Relaxed structures: Cm AlGa3N4(010) [wurtzite (11-20)] on Pmc21 InGaN2(010) [wurtzite (10-10)]

1 cell of AlGa3N4(010) on 3 of InGaN2(010), with [001] along [001]; the film is strained by −0.5% and −2.4% in the plane and +0.9% along its normal. The learned potential PET-MAD placed the film on the substrate, for up to three pairs of terminations. DFT then relaxed up to 6 Å on each side of the interface, with the rest of the substrate held and the rest of the film rigid, and the same atoms of each slab alone.

The strained slab of Cm AlGa3N4(010) [wurtzite (11-20)] alone (12 Al, 36 Ga and 48 N atoms), relaxed in r2SCAN+rVV10:
96
Lattice="0 5.4497 0 -10.0234 0 0 0 0 30.72" pbc="T T F"
N -6.48 0.133 6.524
N -1.389 0.109 6.566
N -8.965 3.711 6.59
N -3.968 3.686 6.641
Ga -7.156 3.87 6.769
Ga -2.156 3.893 6.77
Al -9.659 5.357 6.81
Ga -4.676 5.387 6.782
Ga -7.065 1.001 8.131
Ga -2.035 0.991 8.131
Ga -9.558 2.786 8.148
N -8.996 0.94 8.205
N -3.962 1.021 8.186
N -6.419 2.808 8.176
Al -4.543 2.798 8.163
N -1.451 2.81 8.178
Al -9.563 0.071 9.803
N -6.475 0.095 9.765
Ga -4.552 0.075 9.795
N -1.419 0.086 9.771
N -8.982 3.728 9.781
Ga -7.055 3.708 9.792
N -3.998 3.661 9.788
Ga -2.061 3.714 9.79
N -9.006 0.945 11.379
Ga -7.07 0.981 11.367
N -3.967 1.015 11.376
Ga -2.038 0.971 11.368
Ga -9.564 2.804 11.371
N -6.426 2.8 11.372
Al -4.548 2.804 11.375
N -1.462 2.805 11.372
Al -9.559 0.083 12.965
N -6.476 0.078 12.964
Ga -4.552 0.083 12.965
N -1.415 0.071 12.964
N -8.986 3.741 12.965
Ga -7.055 3.694 12.964
N -3.995 3.67 12.965
Ga -2.058 3.705 12.964
N -9.007 0.946 14.56
Ga -7.07 0.98 14.56
N -3.974 1.016 14.561
Ga -2.043 0.969 14.56
Ga -9.564 2.807 14.561
N -6.427 2.796 14.56
Al -4.548 2.808 14.56
N -1.464 2.803 14.56
Al -9.559 0.083 16.156
N -6.476 0.078 16.156
Ga -4.552 0.083 16.156
N -1.415 0.071 16.155
N -8.986 3.741 16.157
Ga -7.055 3.694 16.156
N -3.995 3.67 16.156
Ga -2.058 3.705 16.155
N -9.007 0.946 17.752
Ga -7.07 0.98 17.751
N -3.974 1.016 17.752
Ga -2.043 0.969 17.751
Ga -9.564 2.807 17.752
N -6.427 2.796 17.751
Al -4.548 2.808 17.752
N -1.464 2.803 17.751
Al -9.559 0.083 19.347
N -6.476 0.078 19.347
Ga -4.552 0.083 19.347
N -1.415 0.071 19.347
N -8.986 3.741 19.348
Ga -7.055 3.694 19.347
N -3.995 3.67 19.347
Ga -2.058 3.705 19.346
N -9.012 0.936 20.937
Ga -7.073 0.99 20.923
N -3.976 1.009 20.941
Ga -2.047 0.982 20.919
Ga -9.565 2.799 20.919
N -6.435 2.813 20.95
Al -4.554 2.801 20.918
N -1.468 2.82 20.956
N -6.47 0.088 22.539
N -1.409 0.088 22.541
N -8.982 3.744 22.532
N -3.988 3.671 22.518
Al -9.555 0.07 22.553
Ga -4.551 0.067 22.57
Ga -7.053 3.72 22.585
Ga -2.06 3.731 22.584
Ga -7.171 1.18 23.933
Ga -2.154 1.156 23.93
Ga -9.691 2.648 23.921
Al -4.652 2.637 23.902
N -8.978 0.951 24.081
N -3.958 0.993 24.13
N -6.403 2.839 24.151
N -1.468 2.862 24.191

The interface (12 Al, 60 Ga, 24 In and 96 N atoms), relaxed in r2SCAN+rVV10:
192
Lattice="0 5.4497 0 -10.0234 0 0 0 0 53.76" pbc="T T F"
N -10.022 3.218 6.506
N -6.681 3.218 6.506
N -3.34 3.218 6.506
In -6.683 5.247 6.732
In -3.342 5.247 6.732
In -0.001 5.247 6.732
Ga -8.351 2.714 7.345
Ga -5.01 2.714 7.345
Ga -1.669 2.714 7.345
N -8.354 0.776 7.547
N -5.013 0.776 7.547
N -1.672 0.776 7.547
N -8.353 3.503 9.198
N -5.012 3.503 9.198
N -1.671 3.503 9.198
Ga -8.353 5.433 9.37
Ga -5.011 5.433 9.37
Ga -1.67 5.433 9.37
N -6.682 0.567 10.222
N -3.341 0.567 10.222
N 0 0.567 10.222
In -6.682 2.741 10.267
In -3.341 2.741 10.267
In 0 2.741 10.267
In -6.682 5.449 12.304
In -3.341 5.449 12.304
In 0 5.449 12.304
N -6.682 3.278 12.37
N -3.341 3.278 12.37
N 0 3.278 12.37
Ga -8.353 2.717 13.279
Ga -5.012 2.717 13.279
Ga -1.671 2.717 13.279
N -8.353 0.774 13.377
N -5.012 0.774 13.377
N -1.671 0.774 13.377
N -8.353 3.499 15.055
N -5.012 3.499 15.055
N -1.671 3.499 15.055
Ga -8.353 5.442 15.154
Ga -5.012 5.442 15.154
Ga -1.671 5.442 15.154
N -6.682 0.553 16.063
N -3.341 0.553 16.063
N 0 0.553 16.063
In -6.682 2.724 16.129
In -3.341 2.724 16.129
In 0 2.724 16.129
N -6.682 3.278 18.218
N -3.341 3.278 18.218
N 0 3.278 18.218
In -6.682 5.449 18.152
In -3.341 5.449 18.152
In 0 5.449 18.152
Ga -8.353 2.717 19.127
Ga -5.012 2.717 19.127
Ga -1.671 2.717 19.127
N -8.353 0.774 19.226
N -5.012 0.774 19.226
N -1.671 0.774 19.226
N -8.353 3.499 20.904
N -5.012 3.499 20.904
N -1.671 3.499 20.904
Ga -8.353 5.442 21.002
Ga -5.012 5.442 21.002
Ga -1.671 5.442 21.002
N -6.682 0.553 21.911
N -3.341 0.553 21.911
N 0 0.553 21.911
In -6.682 2.724 21.977
In -3.341 2.724 21.977
In 0 2.724 21.977
In -3.288 0.013 24.033
N -6.686 3.28 24.014
In -6.702 5.433 23.966
In -0.034 0.021 24.06
N -3.278 3.285 24.063
N -0.05 3.288 24.063
Ga -8.373 2.726 24.889
Ga -4.992 2.718 24.85
N -5.032 0.786 25.003
N -8.325 0.791 25.076
Ga -1.657 2.739 25.083
N -1.678 0.785 25.263
N -8.355 3.533 26.585
N -4.994 3.515 26.559
Ga -5.043 5.42 26.737
Ga -8.336 5.434 26.848
N -1.657 3.537 26.947
Ga -1.68 0.06 27.142
In -6.644 2.653 27.601
N -6.647 0.468 27.848
N -9.857 0.648 27.848
N -3.56 0.591 27.83
In -3.478 2.728 27.78
In -9.859 2.804 27.872
N -6.382 0.157 29.361
Ga -4.382 0.075 29.541
Al -9.776 0.085 29.659
N -3.933 3.627 29.744
N -9.123 3.788 29.714
Ga -7.133 3.761 29.693
N -1.549 0.105 29.849
Ga -2.127 3.879 30.125
Ga -7.091 1.058 31.081
N -9.02 0.961 31.194
N -4.06 1.012 31.24
Ga -9.564 2.82 31.299
Al -4.626 2.797 31.272
N -6.486 2.888 31.3
Ga -2.134 1.003 31.368
N -1.454 2.768 31.433
Al -9.582 0.111 32.838
N -6.543 0.147 32.764
Ga -4.627 0.09 32.842
N -1.447 0.094 32.929
N -4.04 3.68 32.87
N -9.019 3.769 32.89
Ga -7.1 3.752 32.886
Ga -2.105 3.743 32.973
N -9.042 0.971 34.449
Ga -7.108 1.015 34.426
N -4.027 1.033 34.444
Ga -2.093 0.998 34.487
Ga -9.598 2.831 34.472
N -6.471 2.84 34.468
Al -4.6 2.829 34.468
N -1.496 2.815 34.509
Al -9.604 0.117 36.058
N -6.521 0.112 36.057
Ga -4.597 0.116 36.058
N -1.46 0.104 36.057
Ga -7.099 3.728 36.057
N -4.039 3.704 36.058
Ga -2.103 3.738 36.057
N -9.03 3.774 36.058
N -9.051 0.979 37.654
Ga -7.114 1.013 37.653
N -4.019 1.049 37.654
Ga -2.087 1.003 37.653
Ga -9.608 2.841 37.654
N -6.471 2.829 37.653
Al -4.592 2.841 37.653
N -1.509 2.837 37.653
Al -9.604 0.117 39.249
N -6.521 0.112 39.249
Ga -4.597 0.116 39.249
N -1.46 0.104 39.248
Ga -7.099 3.728 39.249
N -4.039 3.704 39.249
Ga -2.103 3.738 39.248
N -9.03 3.774 39.249
N -9.051 0.979 40.845
Ga -7.114 1.013 40.844
N -4.019 1.049 40.845
Ga -2.087 1.003 40.844
Ga -9.608 2.841 40.845
N -6.471 2.829 40.844
Al -4.592 2.841 40.844
N -1.509 2.837 40.844
Al -9.604 0.117 42.44
N -6.521 0.112 42.44
Ga -4.597 0.116 42.44
N -1.46 0.104 42.44
Ga -7.099 3.728 42.44
N -4.039 3.704 42.44
Ga -2.103 3.738 42.44
N -9.03 3.774 42.441
N -9.056 0.97 44.03
Ga -7.117 1.023 44.015
N -4.021 1.042 44.034
Ga -2.091 1.015 44.011
Ga -9.61 2.832 44.013
N -6.479 2.846 44.043
Al -4.598 2.834 44.011
N -1.513 2.853 44.049
Al -9.6 0.103 45.646
N -6.514 0.121 45.632
N -1.453 0.121 45.634
N -4.032 3.704 45.611
N -9.027 3.777 45.625
Ga -4.596 0.101 45.663
Ga -7.097 3.753 45.678
Ga -2.104 3.764 45.677
Ga -7.215 1.213 47.026
Ga -2.199 1.19 47.023
Ga -9.736 2.681 47.014
Al -4.696 2.671 46.995
N -9.023 0.984 47.173
N -4.002 1.027 47.223
N -6.447 2.872 47.244
N -1.513 2.895 47.284
